Relaxed crystal structures

Mg3HgSe4 (Pmn21), relaxed in r2SCAN+rVV10:
{"group": "Pmn2_1", "cell": {"a": 8.462, "b": 7.326, "c": 6.893}, "sites": [["Hg", "2a", 0, 0.833, 0], ["Mg", "2a", 0, 0.1675, 0.4979], ["Mg", "4b", 0.2498, 0.3336, -0.0027], ["Se", "2a", 0, 0.8344, 0.3882], ["Se", "2a", 0, 0.1771, 0.8697], ["Se", "4b", 0.2423, 0.3381, 0.3693]]}

Mg30HgZnSe32 (Pm-3m), relaxed in r2SCAN+rVV10:
{"group": "Pm-3m", "cell": {"a": 10.912}, "sites": [["Hg", "1a", 0, 0, 0], ["Zn", "1b", 0.5, 0.5, 0.5], ["Mg", "3c", 0, 0.5, 0.5], ["Mg", "3d", 0.5, 0, 0], ["Mg", "12i", 0, 0.2508, 0.2508], ["Mg", "12j", 0.5, 0.2506, 0.2506], ["Se", "6e", 0.2564, 0, 0], ["Se", "6f", 0.2535, 0.5, 0.5], ["Se", "12h", 0.2511, 0.5, 0], ["Se", "8g", 0.2498, 0.2498, 0.2498]]}

Mg34HgZnSe36 (P-3m1), relaxed in r2SCAN+rVV10:
{"group": "P-3m1", "cell": {"a": 11.507, "c": 12.783}, "sites": [["Hg", "1a", 0, 0, 0], ["Zn", "1b", 0, 0, 0.5], ["Mg", "2c", 0, 0, 0.2505], ["Mg", "6g", 0.3341, 0, 0], ["Mg", "6h", 0.3324, 0, 0.5], ["Mg", "12j", 0.3348, 0.0004, 0.2513], ["Mg", "2d", "1/3", "2/3", 0], ["Mg", "2d", "1/3", "2/3", 0.25], ["Mg", "2d", "1/3", "2/3", 0.4998], ["Mg", "2d", "1/3", "2/3", 0.7501], ["Se", "6i", 0.1145, 0.8855, 0.129], ["Se", "6i", 0.4444, 0.5556, 0.1249], ["Se", "6i", 0.778, 0.222, 0.1254], ["Se", "6i", 0.8897, 0.1103, 0.3769], ["Se", "6i", 0.5557, 0.4443, 0.3752], ["Se", "6i", 0.2226, 0.7774, 0.3757]]}

Mg11ZnSe12 (P3m1), relaxed in r2SCAN+rVV10:
{"group": "P3m1", "cell": {"a": 11.473, "c": 12.728}, "sites": [["Zn", "3d", 0.1106, 0.8894, -0.0002], ["Mg", "3d", 0.4444, 0.5556, 0.0001], ["Mg", "3d", 0.7778, 0.2222, 0], ["Mg", "3d", 0.1111, 0.8889, 0.2472], ["Mg", "3d", 0.4442, 0.5558, 0.2499], ["Mg", "3d", 0.7783, 0.2217, 0.2494], ["Mg", "3d", 0.1109, 0.8891, 0.4999], ["Mg", "3d", 0.4445, 0.5555, 0.5002], ["Mg", "3d", 0.778, 0.222, 0.4998], ["Mg", "3d", 0.1106, 0.8894, 0.7527], ["Mg", "3d", 0.4447, 0.5553, 0.7506], ["Mg", "3d", 0.7779, 0.2221, 0.7501], ["Se", "1a", 0, 0, 0.1178], ["Se", "1b", "1/3", "2/3", 0.1254], ["Se", "1c", "2/3", "1/3", 0.1251], ["Se", "6e", 0.332, -0.0008, 0.1233], ["Se", "1a", 0, 0, 0.6258], ["Se", "1b", "1/3", "2/3", 0.6264], ["Se", "1c", "2/3", "1/3", 0.6244], ["Se", "6e", 0.3328, 0, 0.6255], ["Se", "3d", 0.8893, 0.1107, 0.3738], ["Se", "3d", 0.5554, 0.4446, 0.3743], ["Se", "3d", 0.2221, 0.7779, 0.3752], ["Se", "3d", 0.8895, 0.1105, 0.8788], ["Se", "3d", 0.5556, 0.4444, 0.8748], ["Se", "3d", 0.2214, 0.7786, 0.8769]]}

Mg8ZnSe9 (P3m1), relaxed in r2SCAN+rVV10:
{"group": "P3m1", "cell": {"a": 11.5, "c": 12.62}, "sites": [["Zn", "3d", 0.11, 0.89, 0.1248], ["Zn", "1a", 0, 0, 0.8765], ["Mg", "3d", 0.4443, 0.5557, 0.1234], ["Mg", "3d", 0.7783, 0.2217, 0.1231], ["Mg", "3d", 0.1111, 0.8889, 0.3737], ["Mg", "3d", 0.4443, 0.5557, 0.3759], ["Mg", "3d", 0.7782, 0.2218, 0.3756], ["Mg", "1a", 0, 0, 0.6259], ["Mg", "1b", "1/3", "2/3", 0.624], ["Mg", "1c", "2/3", "1/3", 0.6233], ["Mg", "6e", 0.3328, -0.0001, 0.6239], ["Mg", "1b", "1/3", "2/3", 0.877], ["Mg", "1c", "2/3", "1/3", 0.8758], ["Mg", "6e", 0.3323, -0.0002, 0.8771], ["Se", "3d", 0.8921, 0.1079, 0.002], ["Se", "3d", 0.5556, 0.4444, -0.0004], ["Se", "3d", 0.2208, 0.7792, 0.002], ["Se", "1a", 0, 0, 0.2443], ["Se", "1b", "1/3", "2/3", 0.2505], ["Se", "1c", "2/3", "1/3", 0.2498], ["Se", "6e", 0.3319, -0.0006, 0.248], ["Se", "3d", 0.8894, 0.1106, 0.4992], ["Se", "3d", 0.5554, 0.4446, 0.4994], ["Se", "3d", 0.2219, 0.7781, 0.5001], ["Se", "3d", 0.1103, 0.8897, 0.7522], ["Se", "3d", 0.4444, 0.5556, 0.7506], ["Se", "3d", 0.7781, 0.2219, 0.75]]}

Mg31HgSe31 (P4mm), relaxed in r2SCAN+rVV10:
{"group": "P4mm", "cell": {"a": 10.902, "c": 10.883}, "sites": [["Hg", "1a", 0, 0, 0.0973], ["Se", "1a", 0, 0, 0.4925], ["Mg", "1a", 0, 0, 0.7259], ["Se", "1b", 0.5, 0.5, -0.0013], ["Se", "1b", 0.5, 0.5, 0.5012], ["Mg", "1b", 0.5, 0.5, 0.2508], ["Mg", "1b", 0.5, 0.5, 0.7492], ["Se", "2c", 0.5, 0, -0.0045], ["Se", "2c", 0.5, 0, 0.5027], ["Mg", "2c", 0.5, 0, 0.2499], ["Mg", "2c", 0.5, 0, 0.7482], ["Se", "4d", 0.2474, 0.2474, 0.0002], ["Se", "4d", 0.2498, 0.2498, 0.5017], ["Mg", "4d", 0.2475, 0.2475, 0.2516], ["Mg", "4d", 0.2497, 0.2497, 0.7503], ["Mg", "4e", 0.262, 0, 0.0021], ["Mg", "4e", 0.2453, 0, 0.4947], ["Se", "4e", 0.2552, 0, 0.2471], ["Se", "4e", 0.245, 0, 0.7557], ["Mg", "4f", 0.2507, 0.5, 0.0014], ["Mg", "4f", 0.2496, 0.5, 0.4995], ["Se", "4f", 0.2515, 0.5, 0.2496], ["Se", "4f", 0.2497, 0.5, 0.7513]]}

Mg30HgZnSe31 (P4mm), relaxed in r2SCAN+rVV10:
{"group": "P4mm", "cell": {"a": 10.893, "c": 10.881}, "sites": [["Hg", "1a", 0, 0, 0.0981], ["Se", "1a", 0, 0, 0.4921], ["Zn", "1a", 0, 0, 0.7142], ["Se", "1b", 0.5, 0.5, -0.0016], ["Se", "1b", 0.5, 0.5, 0.5012], ["Mg", "1b", 0.5, 0.5, 0.2505], ["Mg", "1b", 0.5, 0.5, 0.7491], ["Se", "2c", 0.5, 0, -0.0055], ["Se", "2c", 0.5, 0, 0.503], ["Mg", "2c", 0.5, 0, 0.2494], ["Mg", "2c", 0.5, 0, 0.7479], ["Se", "4d", 0.2474, 0.2474, 0.0003], ["Se", "4d", 0.2498, 0.2498, 0.5018], ["Mg", "4d", 0.2474, 0.2474, 0.2516], ["Mg", "4d", 0.2491, 0.2491, 0.7505], ["Mg", "4e", 0.2607, 0, 0.001], ["Mg", "4e", 0.2467, 0, 0.495], ["Se", "4e", 0.2555, 0, 0.2472], ["Se", "4e", 0.2408, 0, 0.755], ["Mg", "4f", 0.2505, 0.5, 0.0013], ["Mg", "4f", 0.2498, 0.5, 0.4995], ["Se", "4f", 0.2515, 0.5, 0.2496], ["Se", "4f", 0.2493, 0.5, 0.7512]]}

Mg30HgZnSe31 (Pm), relaxed in r2SCAN+rVV10:
{"group": "Pm", "cell": {"a": 10.899, "b": 10.901, "c": 10.867, "beta": 90.05}, "sites": [["Hg", "1a", 0.0064, 0, 0.0879], ["Se", "1a", 0.0018, 0, 0.4943], ["Mg", "1a", 0.0008, 0, 0.7288], ["Se", "1a", 0.5018, 0, 0.9956], ["Se", "1a", 0.4974, 0, 0.5028], ["Mg", "1a", 0.5006, 0, 0.2495], ["Mg", "1a", 0.4999, 0, 0.7485], ["Zn", "1a", 0.2726, 0, 0.0012], ["Mg", "1a", 0.7433, 0, 0.0037], ["Mg", "1a", 0.2453, 0, 0.4914], ["Mg", "1a", 0.7553, 0, 0.4948], ["Se", "1a", 0.2545, 0, 0.2391], ["Se", "1a", 0.7438, 0, 0.2486], ["Se", "1a", 0.2444, 0, 0.7651], ["Se", "1a", 0.755, 0, 0.7554], ["Se", "1b", 0.5002, 0.5, 0.9988], ["Se", "1b", 0.4997, 0.5, 0.5013], ["Mg", "1b", 0.5001, 0.5, 0.2508], ["Mg", "1b", 0.4999, 0.5, 0.7493], ["Se", "1b", 0.0007, 0.5, 0.9955], ["Se", "1b", 0.0002, 0.5, 0.5026], ["Mg", "1b", -0.0001, 0.5, 0.2497], ["Mg", "1b", -0.0001, 0.5, 0.7481], ["Mg", "1b", 0.2513, 0.5, 0.0015], ["Mg", "1b", 0.7497, 0.5, 0.0016], ["Mg", "1b", 0.2495, 0.5, 0.4996], ["Mg", "1b", 0.7504, 0.5, 0.4996], ["Se", "1b", 0.2516, 0.5, 0.2501], ["Se", "1b", 0.7484, 0.5, 0.2499], ["Se", "1b", 0.2498, 0.5, 0.7509], ["Se", "1b", 0.7501, 0.5, 0.7514], ["Se", "2c", 0.248, 0.246, 0.0004], ["Se", "2c", 0.7526, 0.2475, 0.0003], ["Se", "2c", 0.2497, 0.2482, 0.5018], ["Se", "2c", 0.75, 0.2496, 0.5019], ["Mg", "2c", 0.2473, 0.248, 0.2507], ["Mg", "2c", 0.7527, 0.2469, 0.2515], ["Mg", "2c", 0.2495, 0.2495, 0.7512], ["Mg", "2c", 0.7501, 0.2496, 0.7506], ["Mg", "2c", 0.0006, 0.2623, 0.0017], ["Mg", "2c", -0.0002, 0.2453, 0.4944], ["Se", "2c", 0, 0.2549, 0.2467], ["Se", "2c", -0.0002, 0.2455, 0.7553], ["Mg", "2c", 0.4999, 0.2507, 0.0015], ["Mg", "2c", 0.4999, 0.2496, 0.4995], ["Se", "2c", 0.4997, 0.2515, 0.2498], ["Se", "2c", 0.4998, 0.2495, 0.7512]]}

Mg30HgZnSe31 (Cm), relaxed in r2SCAN+rVV10:
{"group": "Cm", "cell": {"a": 15.405, "b": 15.399, "c": 10.879, "beta": 90.02}, "sites": [["Hg", "2a", 1.0006, 0, 0.0976], ["Se", "2a", 0, 0, 0.4927], ["Mg", "2a", 0.0001, 0, 0.7261], ["Se", "2a", 0.2474, 0, 1.0019], ["Zn", "2a", 0.2442, 0, 0.253], ["Se", "2a", 0.2498, 0, 0.4997], ["Mg", "2a", 0.2498, 0, 0.7506], ["Se", "2a", 0.5001, 0, 0.9986], ["Mg", "2a", 0.4993, 0, 0.2506], ["Se", "2a", 0.5001, 0, 0.501], ["Mg", "2a", 0.4998, 0, 0.7491], ["Se", "2a", 0.7526, 0, 0.0003], ["Mg", "2a", 0.7524, 0, 0.2515], ["Se", "2a", 0.7501, 0, 0.5015], ["Mg", "2a", 0.7502, 0, 0.7502], ["Mg", "4b", 0.1315, 0.1307, 1.002], ["Se", "4b", 0.1293, 0.1254, 0.2469], ["Mg", "4b", 0.1229, 0.1225, 0.4944], ["Se", "4b", 0.1225, 0.1225, 0.7554], ["Se", "4b", 0.2501, 0.2502, 0.9953], ["Mg", "4b", 0.2504, 0.2494, 0.2496], ["Se", "4b", 0.25, 0.2501, 0.5026], ["Mg", "4b", 0.25, 0.25, 0.748], ["Mg", "4b", 0.8692, 0.1308, 0.002], ["Se", "4b", 0.8726, 0.1277, 0.247], ["Mg", "4b", 0.8773, 0.1226, 0.4945], ["Se", "4b", 0.8776, 0.1225, 0.7555], ["Mg", "4b", 0.3749, 0.1242, 0.0019], ["Se", "4b", 0.3739, 0.1225, 0.2495], ["Mg", "4b", 0.3745, 0.1249, 0.4987], ["Se", "4b", 0.3748, 0.1252, 0.7512], ["Se", "4b", 0.0001, 0.2472, 0.0008], ["Mg", "4b", 0.9994, 0.2479, 0.2516], ["Se", "4b", 0, 0.2498, 0.5011], ["Mg", "4b", -0.0001, 0.2498, 0.7503], ["Mg", "4b", 0.6247, 0.1248, 0.0012], ["Se", "4b", 0.624, 0.1247, 0.2494], ["Mg", "4b", 0.6251, 0.1252, 0.4993], ["Se", "4b", 0.6251, 0.1252, 0.7512]]}
